Relaxed structures: P-6m2 WC(10-11) on P63/mmc Mg(0001)

7 cells of WC(10-11) on 9 of Mg(0001), with [4-51-3] along [5-4-10]; the film is strained by +1.6% and −1.7% in the plane and +0.1% along its normal. The learned potential PET-MAD placed the film on the substrate, for up to three pairs of terminations. DFT then relaxed up to 6 Å on each side of the interface, with the rest of the substrate held and the rest of the film rigid, and the same atoms of each slab alone.

The interface (49 C, 45 Mg and 49 W atoms), relaxed in r2SCAN+rVV10:
143
Lattice="-1.5709 8.1625 0 -9.4253 0 0 0 0 38.4" pbc="T T F"
Mg -7.854 0.907 7.063
Mg -4.713 0.907 7.063
Mg -1.571 0.907 7.063
Mg -9.425 3.628 7.063
Mg -6.283 3.628 7.063
Mg -3.142 3.628 7.063
Mg -7.854 6.349 7.063
Mg -4.713 6.349 7.063
Mg -1.571 6.349 7.063
Mg -9.424 1.813 9.68
Mg -6.282 1.813 9.68
Mg -3.14 1.813 9.68
Mg -7.853 4.534 9.68
Mg -4.711 4.534 9.68
Mg -1.57 4.534 9.68
Mg -9.424 7.255 9.68
Mg -6.282 7.255 9.68
Mg -3.14 7.255 9.68
Mg -7.854 0.907 12.277
Mg -4.713 0.907 12.277
Mg -1.571 0.907 12.277
Mg -9.425 3.628 12.277
Mg -6.284 3.628 12.277
Mg -3.142 3.628 12.277
Mg -7.854 6.349 12.277
Mg -4.713 6.349 12.277
Mg -1.571 6.349 12.277
Mg -3.158 1.831 14.775
Mg -4.733 4.546 14.791
Mg -1.543 4.557 14.848
Mg -3.148 7.28 14.793
Mg -9.378 1.835 14.893
Mg -6.292 7.262 14.853
Mg -6.257 1.817 14.956
Mg -7.815 4.531 15.026
Mg -9.378 7.268 14.959
Mg -3.199 3.663 17.235
Mg -1.65 0.992 17.267
Mg -4.732 6.333 17.31
Mg -1.737 6.461 17.404
Mg -4.615 0.861 17.513
Mg -7.941 0.921 17.74
Mg -6.118 3.54 17.686
Mg -9.675 3.706 17.674
Mg -7.767 6.248 17.733
W -0.581 0.174 19.819
W -2.361 2.509 19.794
W -4.131 4.874 19.803
W -9.776 6.033 19.843
W -5.924 7.224 19.831
W -6.161 1.408 19.854
W -7.965 3.728 19.857
C -7.847 0.066 20.078
C -4.031 1.198 20.119
C -9.642 2.379 20.077
C -5.814 3.561 20.102
C -2.009 4.682 20.111
C -7.615 5.9 20.092
C -3.81 7.009 20.137
W -8.37 1.516 21.642
W -0.738 3.836 21.648
W -6.337 5.028 21.649
W -8.139 7.357 21.644
W -2.751 0.346 21.66
W -4.541 2.69 21.653
W -2.528 6.167 21.659
C -0.604 0.174 21.973
C -6.215 1.352 21.981
C -2.399 2.507 21.971
C -8.007 3.681 21.973
C -4.192 4.843 21.976
C -9.801 6.007 21.971
C -5.99 7.181 21.982
W -1.109 1.659 23.548
W -6.719 2.827 23.549
W -2.903 3.99 23.55
W -8.513 5.159 23.547
W -10.309 7.491 23.548
W -4.925 0.495 23.551
W -4.699 6.324 23.552
C -2.783 0.317 23.862
C -8.393 1.485 23.854
C -4.579 2.65 23.86
C -0.762 3.817 23.855
C -6.375 4.983 23.858
C -2.557 6.148 23.86
C -8.17 7.316 23.855
W -7.102 0.636 25.425
W -3.287 1.802 25.425
W -8.898 2.968 25.425
W -5.083 4.134 25.425
W -1.268 5.3 25.425
W -6.878 6.466 25.425
W -3.063 7.632 25.425
C -4.961 0.46 25.745
C -1.146 1.626 25.745
C -6.756 2.792 25.745
C -2.941 3.958 25.745
C -8.552 5.124 25.745
C -4.737 6.29 25.745
C -10.347 7.456 25.745
W -9.278 0.778 27.317
W -5.464 1.944 27.317
W -1.649 3.11 27.317
W -7.259 4.276 27.317
W -3.444 5.442 27.317
W -9.054 6.608 27.317
W -5.239 7.774 27.317
C -7.137 0.601 27.63
C -3.322 1.767 27.63
C -8.932 2.933 27.63
C -5.117 4.099 27.63
C -1.302 5.265 27.63
C -6.912 6.431 27.63
C -3.097 7.597 27.63
W -2.028 0.919 29.222
W -7.638 2.085 29.222
W -3.823 3.251 29.222
W -9.434 4.417 29.222
W -5.619 5.583 29.222
W -1.804 6.749 29.222
W -7.414 7.915 29.222
C -9.306 0.75 29.523
C -5.491 1.916 29.523
C -1.676 3.083 29.523
C -7.287 4.249 29.523
C -3.472 5.415 29.523
C -9.082 6.581 29.523
C -5.267 7.747 29.523
W -4.176 1.087 31.08
W -9.786 2.253 31.08
W -5.971 3.419 31.08
W -2.156 4.585 31.08
W -7.766 5.751 31.08
W -3.951 6.917 31.08
W -9.562 8.083 31.08
C -2.085 0.867 31.368
C -7.695 2.033 31.368
C -3.88 3.199 31.368
C -9.49 4.365 31.368
C -5.675 5.531 31.368
C -1.86 6.697 31.368
C -7.471 7.863 31.368

The strained slab of P-6m2 WC(10-11) alone (49 C and 49 W atoms), relaxed in r2SCAN+rVV10:
98
Lattice="-1.5709 8.1625 0 -9.4253 0 0 0 0 25.6" pbc="T T F"
W -0.541 0.233 7.046
W -6.152 1.399 7.046
W -2.337 2.565 7.046
W -7.947 3.732 7.046
W -4.132 4.898 7.046
W -9.742 6.064 7.046
W -5.928 7.23 7.046
C -7.834 0.06 7.276
C -4.019 1.226 7.276
C -9.63 2.392 7.276
C -5.815 3.558 7.276
C -2 4.724 7.276
C -7.61 5.89 7.276
C -3.795 7.056 7.276
W -2.732 0.37 8.851
W -8.342 1.536 8.851
W -4.527 2.703 8.851
W -10.137 3.869 8.851
W -6.322 5.035 8.851
W -2.507 6.201 8.851
W -8.117 7.367 8.851
C -0.585 0.198 9.144
C -6.195 1.364 9.144
C -2.38 2.53 9.144
C -7.99 3.696 9.144
C -4.175 4.862 9.144
C -9.786 6.028 9.144
C -5.971 7.194 9.144
W -4.91 0.517 10.732
W -1.095 1.683 10.732
W -6.705 2.849 10.732
W -2.89 4.015 10.732
W -8.5 5.181 10.732
W -4.685 6.348 10.732
W -10.296 7.514 10.732
C -2.768 0.341 11.047
C -8.378 1.507 11.047
C -4.563 2.673 11.047
C -0.748 3.839 11.047
C -6.359 5.005 11.047
C -2.544 6.171 11.047
C -8.154 7.337 11.047
W -7.09 0.658 12.613
W -3.274 1.824 12.613
W -8.885 2.99 12.613
W -5.07 4.156 12.613
W -1.255 5.322 12.613
W -6.865 6.489 12.613
W -3.05 7.655 12.613
C -4.948 0.482 12.933
C -1.133 1.648 12.933
C -6.743 2.814 12.933
C -2.929 3.98 12.933
C -8.539 5.146 12.933
C -4.724 6.312 12.933
C -10.334 7.478 12.933
W -9.266 0.8 14.505
W -5.451 1.966 14.505
W -1.636 3.132 14.505
W -7.246 4.298 14.505
W -3.431 5.464 14.505
W -9.041 6.63 14.505
W -5.226 7.796 14.505
C -7.124 0.623 14.817
C -3.309 1.789 14.817
C -8.919 2.955 14.817
C -5.104 4.121 14.817
C -1.289 5.287 14.817
C -6.899 6.453 14.817
C -3.084 7.619 14.817
W -2.015 0.941 16.41
W -7.626 2.107 16.41
W -3.81 3.273 16.41
W -9.421 4.439 16.41
W -5.606 5.605 16.41
W -1.791 6.771 16.41
W -7.401 7.937 16.41
C -9.294 0.772 16.71
C -5.479 1.938 16.71
C -1.664 3.105 16.71
C -7.274 4.271 16.71
C -3.459 5.437 16.71
C -9.069 6.603 16.71
C -5.254 7.769 16.71
W -4.163 1.109 18.267
W -9.773 2.275 18.267
W -5.958 3.441 18.267
W -2.143 4.607 18.267
W -7.754 5.773 18.267
W -3.939 6.939 18.267
W -9.549 8.105 18.267
C -2.072 0.889 18.556
C -7.682 2.055 18.556
C -3.867 3.221 18.556
C -9.478 4.387 18.556
C -5.663 5.553 18.556
C -1.848 6.719 18.556
C -7.458 7.885 18.556
